Relaxed structures: Fddd Sc2S3(001) on I-42d CaGeN2(100)

2 cells of Sc2S3(001) on 2 of CaGeN2(100), with [100] along [001]; the film is strained by +4.7% and −4.3% in the plane and +0.6% along its normal. The learned potential PET-MAD placed the film on the substrate, for up to three pairs of terminations. DFT then relaxed up to 6 Å on each side of the interface, with the rest of the substrate held and the rest of the film rigid, and the same atoms of each slab alone.

The interface (28 Ca, 28 Ge, 56 N, 48 S and 32 Sc atoms), relaxed in r2SCAN+rVV10:
192
Lattice="0 7.0669 0 -10.8705 0 0 0 0 53.76" pbc="T T F"
N -7.6 0.065 6.872
N -2.165 0.065 6.872
N -9.196 2.83 6.891
N -3.761 2.83 6.891
Ca -7.935 5.045 7.608
Ca -2.5 5.045 7.608
Ca -5.449 0.143 7.675
Ca -0.014 0.143 7.675
Ge -8.079 1.562 7.708
Ge -2.644 1.562 7.708
Ge -10.455 3.284 8.048
Ge -5.019 3.284 8.048
N -6.617 2.614 8.531
N -1.181 2.614 8.531
N -9.876 4.641 9.091
N -4.441 4.641 9.091
N -9.026 1.238 9.326
N -3.59 1.238 9.326
N -6.795 6.224 9.576
N -1.36 6.224 9.576
Ca -8.167 3.447 10.438
Ca -2.732 3.447 10.438
Ge -8.179 0.031 10.496
Ge -2.743 0.031 10.496
Ge -5.467 5.347 10.518
Ge -0.031 5.347 10.518
Ca -5.473 1.644 10.614
Ca -0.038 1.644 10.614
N -9.555 6.245 11.431
N -4.12 6.245 11.431
N -6.368 4.351 11.818
N -0.933 4.351 11.818
N -7.249 0.808 11.926
N -1.814 0.808 11.926
N -9.512 2.65 12.299
N -4.076 2.65 12.299
Ca -5.435 0 13.227
Ca 0 0 13.227
Ge -8.153 1.767 13.227
Ge -2.718 1.767 13.227
Ge -5.435 3.533 13.227
Ge 0 3.533 13.227
Ca -8.153 5.3 13.227
Ca -2.718 5.3 13.227
N -6.794 2.65 14.156
N -1.359 2.65 14.156
N -9.081 0.883 14.586
N -3.646 0.883 14.586
N -9.942 4.417 14.586
N -4.507 4.417 14.586
N -6.794 6.184 15.016
N -1.359 6.184 15.016
Ge -8.153 0 15.945
Ge -2.718 0 15.945
Ca -5.435 1.767 15.945
Ca 0 1.767 15.945
Ca -8.153 3.533 15.945
Ca -2.718 3.533 15.945
Ge -5.435 5.3 15.945
Ge 0 5.3 15.945
N -9.512 6.184 16.873
N -4.076 6.184 16.873
N -7.224 0.883 17.304
N -1.789 0.883 17.304
N -6.364 4.417 17.304
N -0.928 4.417 17.304
N -9.512 2.65 17.734
N -4.076 2.65 17.734
Ca -5.435 0 18.662
Ca 0 0 18.662
Ge -8.153 1.767 18.662
Ge -2.718 1.767 18.662
Ge -5.435 3.533 18.662
Ge 0 3.533 18.662
Ca -8.153 5.3 18.662
Ca -2.718 5.3 18.662
N -6.794 2.65 19.591
N -1.359 2.65 19.591
N -9.07 0.744 19.915
N -3.647 0.87 19.985
N -4.49 4.341 20.104
N -9.936 4.39 20.05
N -6.801 6.114 20.496
N -1.31 6.299 20.455
Ca -10.815 1.606 21.307
Ge -2.704 0.063 21.378
Ca -5.402 1.742 21.363
Ca -2.676 3.274 21.367
Ge -5.405 5.32 21.424
Ge -10.847 5.354 21.365
Ge -8.165 7.061 21.355
Ca -8.088 3.6 21.461
N -4.133 6.343 22.304
N -7.36 1.308 22.385
N -9.524 6.217 22.372
N -1.884 1.259 22.564
N -1.03 4.523 22.64
N -6.321 4.575 22.906
N -9.805 2.547 23.325
N -4.424 2.313 23.553
Ge -8.249 1.658 23.925
Ge -0.478 3.323 23.863
Ca -3.048 4.992 23.874
Ca -5.628 0.057 24.229
Ge -2.777 1.537 24.213
Ge -5.745 3.415 24.221
Ca -0.069 0.141 24.39
Ca -8.415 5.062 24.536
N -1.913 3.041 24.877
N -8.104 0.213 25.027
N -7.335 2.926 24.966
N -2.499 6.969 25.073
S -4.94 4.895 26.1
S -10.654 5.264 26.472
Sc -7.748 1.528 26.614
Sc -2.346 5.701 26.637
S -5.129 1.402 26.709
S -10.366 1.707 26.692
Sc -4.963 3.352 28.271
S -2.35 3.581 28.318
Sc -10.49 3.473 28.377
S -7.775 3.457 28.411
Sc -10.422 7.02 28.439
S -2.41 0.06 28.595
S -7.774 6.892 28.565
Sc -5.208 6.986 28.621
S -10.381 1.71 30.235
S -5.21 1.704 30.249
Sc -7.814 1.752 30.246
S -4.94 5.081 30.16
S -10.637 5.233 30.221
Sc -2.346 5.205 30.219
S -7.662 3.445 32.163
Sc -5.074 3.464 32.157
S -2.488 3.481 32.165
Sc -10.509 6.997 32.157
S -7.923 7.014 32.165
S -2.227 6.978 32.163
Sc -2.357 1.696 33.949
Sc -7.792 5.229 33.949
S -10.512 1.704 33.975
Sc -7.79 1.697 34.001
S -5.071 1.69 33.975
S -10.507 5.224 33.975
S -5.077 5.237 33.975
Sc -2.355 5.23 34.001
S -2.489 3.443 35.786
S -7.663 3.482 35.786
Sc -5.075 3.465 35.792
Sc -10.511 6.999 35.792
S -7.924 6.977 35.786
S -2.228 7.016 35.786
S -10.645 1.677 37.71
S -4.942 1.718 37.71
Sc -2.359 1.697 37.702
Sc -7.794 5.23 37.702
S -5.209 5.211 37.71
S -10.377 5.252 37.71
Sc -10.508 3.464 39.494
S -7.792 3.457 39.523
Sc -5.075 3.464 39.548
S -2.357 3.471 39.52
Sc -10.511 6.997 39.548
S -7.793 7.004 39.52
Sc -5.072 6.997 39.494
S -2.357 6.99 39.523
S -10.641 1.714 41.332
S -4.947 1.679 41.332
Sc -2.358 1.697 41.339
S -10.382 5.212 41.332
Sc -7.793 5.231 41.339
S -5.206 5.247 41.332
Sc -10.512 3.463 43.187
Sc -5.077 6.997 43.187
S -7.937 3.479 43.26
S -2.215 3.451 43.257
S -7.65 6.985 43.257
S -2.501 7.012 43.26
S -10.498 1.641 45.006
S -5.094 1.759 45.004
S -5.063 5.174 45.006
S -10.529 5.292 45.004
Sc -7.793 1.7 45.115
Sc -2.361 1.701 45.127
Sc -7.796 5.234 45.127
Sc -2.358 5.234 45.115
Sc -10.511 3.467 46.598
Sc -5.076 7 46.598
S -8.071 3.459 46.905
S -2.082 3.473 46.902
S -7.517 7.006 46.902
S -2.636 6.992 46.905

The strained slab of Fddd Sc2S3(001) alone (48 S and 32 Sc atoms), relaxed in r2SCAN+rVV10:
80
Lattice="0 7.0669 0 -10.8705 0 0 0 0 33.6" pbc="T T F"
S -10.228 1.699 6.646
S -5.346 1.684 6.644
S -10.781 5.218 6.644
S -4.793 5.232 6.646
Sc -7.786 1.693 6.949
Sc -2.351 5.227 6.949
Sc -10.504 3.458 8.432
Sc -5.069 3.46 8.42
Sc -10.505 6.993 8.42
Sc -5.069 6.992 8.432
S -2.337 3.401 8.542
S -7.803 3.518 8.545
S -7.772 6.934 8.542
S -2.368 7.051 8.545
S -10.36 1.677 10.29
S -5.211 1.705 10.287
S -10.646 5.238 10.287
S -4.925 5.21 10.29
Sc -7.785 1.69 10.36
Sc -2.35 5.223 10.36
S -7.656 3.439 12.215
Sc -5.068 3.458 12.208
S -2.482 3.475 12.217
Sc -10.503 6.991 12.208
S -7.917 7.008 12.217
S -2.221 6.973 12.215
S -10.506 1.698 14.026
S -5.066 1.685 14.027
Sc -2.351 1.69 14.001
S -10.501 5.218 14.027
Sc -7.786 5.223 14.001
S -5.071 5.232 14.026
Sc -7.784 1.691 14.053
Sc -2.349 5.224 14.053
S -2.483 3.438 15.838
S -7.657 3.476 15.838
Sc -5.069 3.459 15.844
Sc -10.505 6.993 15.844
S -7.918 6.971 15.838
S -2.222 7.01 15.838
S -10.639 1.672 17.762
S -4.936 1.712 17.762
Sc -2.353 1.691 17.754
S -10.372 5.246 17.762
Sc -7.788 5.224 17.754
S -5.204 5.205 17.762
Sc -10.502 3.458 19.546
Sc -5.066 6.991 19.546
S -7.786 3.451 19.574
Sc -5.069 3.458 19.599
S -2.351 3.465 19.572
Sc -10.505 6.991 19.599
S -7.787 6.998 19.572
S -2.351 6.984 19.574
S -10.635 1.708 21.384
S -4.941 1.673 21.384
Sc -2.352 1.692 21.391
S -10.377 5.207 21.384
Sc -7.787 5.225 21.391
S -5.2 5.242 21.384
Sc -10.506 3.458 23.239
Sc -5.071 6.991 23.239
S -2.209 3.446 23.308
S -7.931 3.473 23.312
S -7.644 6.979 23.308
S -2.495 7.006 23.312
S -10.493 1.635 25.058
S -5.088 1.753 25.055
S -5.057 5.168 25.058
S -10.524 5.286 25.055
Sc -7.787 1.694 25.167
Sc -2.355 1.695 25.179
Sc -7.79 5.228 25.179
Sc -2.352 5.228 25.167
Sc -10.506 3.461 26.65
Sc -5.07 6.995 26.65
S -8.065 3.453 26.956
S -2.076 3.467 26.953
S -7.511 7.001 26.953
S -2.63 6.987 26.956

The interface (28 Ca, 28 Ge, 56 N, 48 S and 32 Sc atoms), relaxed in r2SCAN+rVV10:
192
Lattice="0 7.0669 0 -10.8705 0 0 0 0 53.76" pbc="T T F"
N -9.001 6.686 6.514
N -3.566 6.686 6.514
N -7.928 0.117 6.751
N -2.493 0.117 6.751
Ca -5.62 0.204 7.798
Ca -0.185 0.204 7.798
Ge -10.857 3.68 7.914
Ge -5.422 3.68 7.914
Ge -8.322 1.911 7.951
Ge -2.887 1.911 7.951
Ca -8.158 4.976 7.975
Ca -2.723 4.976 7.975
N -6.727 2.555 8.723
N -1.292 2.555 8.723
N -9.11 0.924 9.311
N -3.675 0.924 9.311
N -9.909 4.194 9.471
N -4.474 4.194 9.471
N -6.777 6.134 9.661
N -1.342 6.134 9.661
Ca -10.809 1.825 10.632
Ca -5.373 1.825 10.632
Ge -8.133 7.062 10.615
Ge -2.697 7.062 10.615
Ca -8.072 3.397 10.744
Ca -2.637 3.397 10.744
Ge -10.841 5.295 10.665
Ge -5.406 5.295 10.665
N -9.494 6.212 11.566
N -4.059 6.212 11.566
N -7.214 0.936 11.955
N -1.778 0.936 11.955
N -6.352 4.46 12.035
N -0.917 4.46 12.035
N -9.512 2.65 12.441
N -4.076 2.65 12.441
Ca -5.435 0 13.37
Ca 0 0 13.37
Ge -8.153 1.767 13.37
Ge -2.718 1.767 13.37
Ge -5.435 3.533 13.37
Ge 0 3.533 13.37
Ca -8.153 5.3 13.37
Ca -2.718 5.3 13.37
N -6.794 2.65 14.298
N -1.359 2.65 14.298
N -9.081 0.883 14.729
N -3.646 0.883 14.729
N -9.942 4.417 14.729
N -4.507 4.417 14.729
N -6.794 6.184 15.159
N -1.359 6.184 15.159
Ge -8.153 0 16.087
Ge -2.718 0 16.087
Ca -5.435 1.767 16.087
Ca 0 1.767 16.087
Ca -8.153 3.533 16.087
Ca -2.718 3.533 16.087
Ge -5.435 5.3 16.087
Ge 0 5.3 16.087
N -9.512 6.184 17.016
N -4.076 6.184 17.016
N -7.224 0.883 17.446
N -1.789 0.883 17.446
N -6.364 4.417 17.446
N -0.928 4.417 17.446
N -9.512 2.65 17.877
N -4.076 2.65 17.877
Ca -5.435 0 18.805
Ca 0 0 18.805
Ge -8.153 1.767 18.805
Ge -2.718 1.767 18.805
Ge -5.435 3.533 18.805
Ge 0 3.533 18.805
Ca -8.153 5.3 18.805
Ca -2.718 5.3 18.805
N -6.794 2.65 19.734
N -1.359 2.65 19.734
N -9.072 0.842 20.119
N -3.655 0.805 20.102
N -4.494 4.344 20.22
N -9.929 4.357 20.218
N -6.777 6.134 20.588
N -1.36 6.135 20.616
Ge -8.1 0.022 21.485
Ge -2.711 0.015 21.501
Ca -10.778 1.865 21.503
Ca -5.299 1.984 21.479
Ca -8.1 3.368 21.507
Ca -2.617 3.574 21.557
Ge -10.836 5.324 21.555
Ge -5.416 5.304 21.555
N -1.826 1.279 22.535
N -4.036 6.176 22.51
N -9.505 6.282 22.462
N -7.16 1.2 22.574
N -6.413 4.331 22.81
N -0.912 4.415 22.901
N -9.499 2.575 23.633
N -4.085 2.761 23.681
Ge -2.507 1.807 24.145
Ca -8.409 5.061 24.145
Ge -7.921 1.664 24.199
Ca -5.288 0.198 24.297
Ge -5.764 3.447 24.304
Ge -0.197 3.445 24.323
Ca -0.008 0.046 24.384
Ca -2.888 5.105 24.491
N -7.794 0.119 25.18
N -2.54 0.283 25.161
N -10.601 4.94 25.383
N -5.609 4.962 25.536
Sc -7.103 6.168 26.689
S -9.608 4.73 26.778
S -4.549 4.593 26.9
S -10.559 1.097 26.977
S -5.023 0.891 27.086
Sc -2.267 0.902 27.055
Sc -10.042 2.878 28.655
S -2.337 2.853 28.685
S -7.529 3.033 28.679
Sc -5.004 2.785 28.772
Sc -10.18 6.458 28.806
S -2.079 6.3 28.893
Sc -4.643 6.329 28.953
S -7.605 6.642 29.077
S -10.427 1.188 30.543
S -10.172 4.603 30.509
S -4.7 1.089 30.64
Sc -2.126 1.188 30.604
Sc -7.577 4.644 30.598
S -5.004 4.564 30.644
Sc -10.29 2.888 32.516
S -7.705 2.905 32.524
S -2.009 2.869 32.522
S -7.444 6.403 32.522
Sc -4.855 6.422 32.516
S -2.269 6.438 32.524
S -10.288 1.115 34.334
Sc -7.573 1.12 34.309
S -4.858 1.129 34.334
S -4.853 4.648 34.334
S -10.294 4.662 34.334
Sc -2.138 4.654 34.309
Sc -2.136 1.121 34.36
Sc -7.572 4.654 34.36
S -7.706 2.868 36.145
S -2.009 2.907 36.145
S -7.444 6.44 36.145
S -2.271 6.401 36.145
Sc -10.292 2.89 36.152
Sc -4.857 6.423 36.152
S -10.159 1.143 38.069
Sc -7.575 1.121 38.062
S -4.991 1.102 38.069
S -10.426 4.635 38.069
S -4.724 4.676 38.069
Sc -2.14 4.655 38.062
Sc -10.292 2.888 39.907
S -7.574 2.895 39.879
Sc -4.854 2.888 39.853
S -2.138 2.881 39.882
Sc -10.289 6.422 39.853
S -7.573 6.415 39.882
Sc -4.857 6.422 39.907
S -2.139 6.429 39.879
S -10.164 1.104 41.691
Sc -7.574 1.122 41.698
S -4.987 1.139 41.691
S -4.729 4.637 41.691
S -10.422 4.672 41.691
Sc -2.139 4.655 41.698
Sc -4.858 2.888 43.547
Sc -10.293 6.421 43.547
S -7.432 2.876 43.616
S -2.283 2.903 43.62
S -7.718 6.437 43.62
S -1.996 6.409 43.616
S -4.845 1.065 45.365
S -10.311 1.183 45.363
S -10.28 4.599 45.365
S -4.876 4.717 45.363
Sc -7.577 1.125 45.486
Sc -2.139 1.125 45.475
Sc -7.575 4.658 45.475
Sc -2.142 4.659 45.486
Sc -4.858 2.891 46.958
Sc -10.293 6.425 46.958
S -7.299 2.897 47.261
S -2.417 2.884 47.264
S -7.852 6.417 47.264
S -1.864 6.431 47.261
